Relaxed structures: Fd-3m Si(111) on Pnma PbCl2(001)

8 cells of Si(111) on 3 of PbCl2(001), with [10-1] along [100]; the film is strained by +2.0% and −1.5% in the plane and +0.0% along its normal. The learned potential PET-MAD placed the film on the substrate, for up to three pairs of terminations. DFT then relaxed up to 6 Å on each side of the interface, with the rest of the substrate held and the rest of the film rigid, and the same atoms of each slab alone.

The interface (Cl48H8Pb24Si128), relaxed in r2SCAN+rVV10:
208
Lattice="0 7.5669 0 -13.5719 0 0 0 0 57.6" pbc="T T F"
Cl -10.181 7.47 7.02
Cl -5.657 7.47 7.02
Cl -1.133 7.47 7.02
Cl -12.44 2.604 7.674
Cl -7.916 2.604 7.674
Cl -3.392 2.604 7.674
Pb -12.443 5.754 7.776
Pb -7.919 5.754 7.776
Pb -3.395 5.754 7.776
Pb -10.179 1.765 9.208
Pb -5.655 1.765 9.208
Pb -1.131 1.765 9.208
Cl -10.182 4.725 9.212
Cl -5.658 4.725 9.212
Cl -1.134 4.725 9.212
Cl -12.44 7.31 9.998
Cl -7.916 7.31 9.998
Cl -3.392 7.31 9.998
Cl -12.44 3.644 11.61
Cl -7.915 3.644 11.61
Cl -3.392 3.644 11.61
Pb -10.179 5.584 12.189
Pb -5.655 5.584 12.189
Pb -1.131 5.584 12.189
Cl -10.179 1.077 12.387
Cl -5.655 1.077 12.387
Cl -1.131 1.077 12.387
Cl -12.441 6.49 13.745
Cl -7.917 6.49 13.745
Cl -3.393 6.49 13.745
Pb -12.441 1.983 13.943
Pb -7.917 1.983 13.943
Pb -3.393 1.983 13.943
Cl -10.179 3.947 14.535
Cl -5.655 3.947 14.535
Cl -1.131 3.947 14.535
Cl -10.179 0.163 16.125
Cl -5.655 0.163 16.125
Cl -1.131 0.163 16.125
Pb -12.441 5.766 16.717
Pb -7.917 5.766 16.717
Pb -3.393 5.766 16.717
Cl -12.441 2.707 16.914
Cl -7.917 2.707 16.914
Cl -3.393 2.707 16.914
Cl -10.179 4.86 18.272
Cl -5.655 4.86 18.272
Cl -1.131 4.86 18.272
Pb -10.179 1.801 18.47
Pb -5.655 1.801 18.47
Pb -1.131 1.801 18.47
Cl -7.91 7.373 19.015
Cl -3.29 7.423 19.017
Cl -12.549 7.393 19.125
Cl -7.783 3.573 20.586
Cl -12.694 3.657 20.667
Pb -0.849 5.693 21.09
Pb -10.136 5.962 21.11
Pb -5.894 5.484 21.165
Cl -10.1 1.101 21.305
Cl -5.547 0.769 21.351
Cl -3.264 4.136 21.557
Cl -1.527 1.111 22.153
Cl -12.241 6.434 22.807
Cl -8.043 6.256 22.897
Pb -7.51 1.414 23.431
Pb -12.68 1.574 23.52
Pb -3.758 2.067 23.709
Cl -6.095 4.102 24.311
Cl -3.292 6.63 24.323
Cl -9.942 2.916 24.358
Cl -0.245 4.223 24.381
Si -9.945 6.573 25.977
Si -6.547 0.812 26.163
Si -13.271 0.85 26.234
Si -3.071 2.703 26.345
Si -13.377 4.553 26.496
Si -6.509 4.58 26.483
Si -3.181 6.547 26.48
Si -9.972 2.763 26.551
Si -7.774 6.528 26.987
Si -11.061 0.749 27.119
Si -4.357 0.892 27.149
Si -7.675 2.651 27.146
Si -11.058 4.776 27.07
Si -0.886 6.557 27.079
Si -0.885 2.621 27.227
Si -4.249 4.569 27.169
Si -11.112 4.631 29.448
Si -7.685 6.471 29.39
Si -11.074 0.837 29.473
Si -4.328 0.82 29.501
Si -7.701 2.707 29.507
Si -4.285 4.612 29.522
Si -0.9 6.505 29.462
Si -0.903 2.69 29.551
Si -8.865 4.617 30.246
Si -8.837 0.79 30.255
Si -2.081 0.804 30.276
Si -12.223 2.722 30.274
Si -5.46 2.72 30.278
Si -2.042 4.61 30.273
Si -12.237 6.52 30.268
Si -5.478 6.492 30.266
Si -8.856 0.822 32.622
Si -2.07 0.822 32.622
Si -12.249 2.714 32.622
Si -5.463 2.714 32.622
Si -8.856 4.605 32.622
Si -2.07 4.605 32.622
Si -12.249 6.497 32.622
Si -5.463 6.497 32.622
Si -13.399 0.822 33.403
Si -6.613 0.822 33.403
Si -10.006 2.713 33.403
Si -3.22 2.713 33.403
Si -13.399 4.605 33.403
Si -6.613 4.605 33.403
Si -10.006 6.497 33.403
Si -3.22 6.497 33.403
Si -13.38 0.822 35.757
Si -6.594 0.822 35.757
Si -9.987 2.714 35.757
Si -3.201 2.714 35.757
Si -13.38 4.605 35.757
Si -6.594 4.605 35.757
Si -9.987 6.497 35.757
Si -3.201 6.497 35.757
Si -11.137 0.822 36.537
Si -4.351 0.822 36.537
Si -7.744 2.713 36.537
Si -0.958 2.713 36.537
Si -11.137 4.605 36.537
Si -4.351 4.605 36.537
Si -7.744 6.497 36.537
Si -0.958 6.497 36.537
Si -11.118 0.822 38.891
Si -4.332 0.822 38.891
Si -7.725 2.714 38.891
Si -0.939 2.714 38.891
Si -11.118 4.605 38.891
Si -4.332 4.605 38.891
Si -7.725 6.497 38.891
Si -0.939 6.497 38.891
Si -8.875 0.822 39.671
Si -2.089 0.822 39.671
Si -12.268 2.713 39.671
Si -5.482 2.713 39.671
Si -8.875 4.605 39.671
Si -2.089 4.605 39.671
Si -12.268 6.497 39.671
Si -5.482 6.497 39.671
Si -8.856 0.822 42.025
Si -2.07 0.822 42.025
Si -12.249 2.714 42.025
Si -5.463 2.714 42.025
Si -8.856 4.605 42.025
Si -2.07 4.605 42.025
Si -12.249 6.497 42.025
Si -5.463 6.497 42.025
Si -13.399 0.822 42.805
Si -6.613 0.822 42.805
Si -10.006 2.713 42.805
Si -3.22 2.713 42.805
Si -13.399 4.605 42.805
Si -6.613 4.605 42.805
Si -10.006 6.497 42.805
Si -3.22 6.497 42.805
Si -13.403 0.825 45.153
Si -6.617 0.825 45.153
Si -10.011 2.717 45.153
Si -3.224 2.717 45.153
Si -13.403 4.608 45.153
Si -6.617 4.608 45.153
Si -10.011 6.5 45.153
Si -3.224 6.5 45.153
Si -11.164 0.825 45.929
Si -4.378 0.825 45.929
Si -7.771 2.717 45.929
Si -0.985 2.717 45.929
Si -11.164 4.609 45.929
Si -4.378 4.609 45.929
Si -7.771 6.501 45.929
Si -0.985 6.501 45.929
Si -11.161 0.829 48.279
Si -4.375 0.829 48.279
Si -7.768 2.72 48.279
Si -0.982 2.72 48.279
Si -11.161 4.612 48.279
Si -4.375 4.612 48.279
Si -7.768 6.504 48.279
Si -0.982 6.504 48.279
Si -8.923 0.829 49.028
Si -2.137 0.829 49.028
Si -12.316 2.721 49.028
Si -5.53 2.721 49.028
Si -8.923 4.612 49.028
Si -2.137 4.612 49.028
Si -12.316 6.504 49.028
Si -5.53 6.504 49.028
H -8.927 0.831 50.523
H -2.141 0.831 50.523
H -12.32 2.722 50.523
H -5.534 2.722 50.523
H -8.927 4.614 50.523
H -2.141 4.614 50.523
H -12.32 6.506 50.523
H -5.534 6.506 50.523

The strained slab of Fd-3m Si(111) alone (H8Si128), relaxed in r2SCAN+rVV10:
136
Lattice="0 7.5669 0 -13.5719 0 0 0 0 38.4" pbc="T T F"
Si -13.315 0.818 7.209
Si -6.529 0.818 7.209
Si -9.922 2.71 7.209
Si -3.136 2.71 7.209
Si -13.315 4.601 7.209
Si -6.529 4.601 7.209
Si -9.922 6.493 7.209
Si -3.136 6.493 7.209
Si -11.077 0.818 7.808
Si -4.291 0.818 7.808
Si -7.684 2.71 7.808
Si -0.898 2.71 7.808
Si -11.077 4.602 7.808
Si -4.291 4.602 7.808
Si -7.684 6.493 7.808
Si -0.898 6.493 7.808
Si -11.107 0.816 10.185
Si -4.321 0.816 10.185
Si -7.714 2.708 10.185
Si -0.928 2.708 10.185
Si -11.107 4.6 10.185
Si -4.321 4.6 10.185
Si -7.714 6.491 10.185
Si -0.928 6.491 10.185
Si -8.869 0.816 10.955
Si -2.083 0.816 10.955
Si -12.262 2.708 10.955
Si -5.476 2.708 10.955
Si -8.869 4.6 10.955
Si -2.083 4.6 10.955
Si -12.262 6.491 10.955
Si -5.476 6.491 10.955
Si -8.859 0.817 13.318
Si -2.073 0.817 13.318
Si -12.252 2.708 13.318
Si -5.466 2.708 13.318
Si -8.859 4.6 13.318
Si -2.073 4.6 13.318
Si -12.252 6.492 13.318
Si -5.466 6.492 13.318
Si -13.402 0.816 14.098
Si -6.616 0.816 14.098
Si -10.009 2.708 14.098
Si -3.223 2.708 14.098
Si -13.402 4.6 14.098
Si -6.616 4.6 14.098
Si -10.009 6.491 14.098
Si -3.223 6.491 14.098
Si -13.383 0.817 16.452
Si -6.597 0.817 16.452
Si -9.99 2.708 16.452
Si -3.204 2.708 16.452
Si -13.383 4.6 16.452
Si -6.597 4.6 16.452
Si -9.99 6.492 16.452
Si -3.204 6.492 16.452
Si -11.14 0.816 17.232
Si -4.354 0.816 17.232
Si -7.747 2.708 17.232
Si -0.961 2.708 17.232
Si -11.14 4.6 17.232
Si -4.354 4.6 17.232
Si -7.747 6.491 17.232
Si -0.961 6.491 17.232
Si -11.121 0.817 19.586
Si -4.335 0.817 19.586
Si -7.728 2.708 19.586
Si -0.942 2.708 19.586
Si -11.121 4.6 19.586
Si -4.335 4.6 19.586
Si -7.728 6.492 19.586
Si -0.942 6.492 19.586
Si -8.878 0.816 20.366
Si -2.092 0.816 20.366
Si -12.271 2.708 20.366
Si -5.485 2.708 20.366
Si -8.878 4.6 20.366
Si -2.092 4.6 20.366
Si -12.271 6.491 20.366
Si -5.485 6.491 20.366
Si -8.859 0.817 22.72
Si -2.073 0.817 22.72
Si -12.252 2.708 22.72
Si -5.466 2.708 22.72
Si -8.859 4.6 22.72
Si -2.073 4.6 22.72
Si -12.252 6.492 22.72
Si -5.466 6.492 22.72
Si -13.402 0.816 23.5
Si -6.616 0.816 23.5
Si -10.009 2.708 23.5
Si -3.223 2.708 23.5
Si -13.402 4.6 23.5
Si -6.616 4.6 23.5
Si -10.009 6.491 23.5
Si -3.223 6.491 23.5
Si -13.406 0.82 25.848
Si -6.62 0.82 25.848
Si -10.013 2.711 25.848
Si -3.227 2.711 25.848
Si -13.406 4.603 25.848
Si -6.62 4.603 25.848
Si -10.013 6.495 25.848
Si -3.227 6.495 25.848
Si -11.167 0.82 26.624
Si -4.381 0.82 26.624
Si -7.774 2.712 26.624
Si -0.988 2.712 26.624
Si -11.167 4.604 26.624
Si -4.381 4.604 26.624
Si -7.774 6.495 26.624
Si -0.988 6.495 26.624
Si -11.164 0.823 28.974
Si -4.378 0.823 28.974
Si -7.771 2.715 28.974
Si -0.985 2.715 28.974
Si -11.164 4.607 28.974
Si -4.378 4.607 28.974
Si -7.771 6.499 28.974
Si -0.985 6.499 28.974
Si -8.926 0.824 29.723
Si -2.14 0.824 29.723
Si -12.319 2.715 29.723
Si -5.533 2.715 29.723
Si -8.926 4.607 29.723
Si -2.14 4.607 29.723
Si -12.319 6.499 29.723
Si -5.533 6.499 29.723
H -8.93 0.825 31.218
H -2.144 0.825 31.218
H -12.323 2.717 31.218
H -5.537 2.717 31.218
H -8.93 4.609 31.218
H -2.144 4.609 31.218
H -12.323 6.5 31.218
H -5.537 6.5 31.218
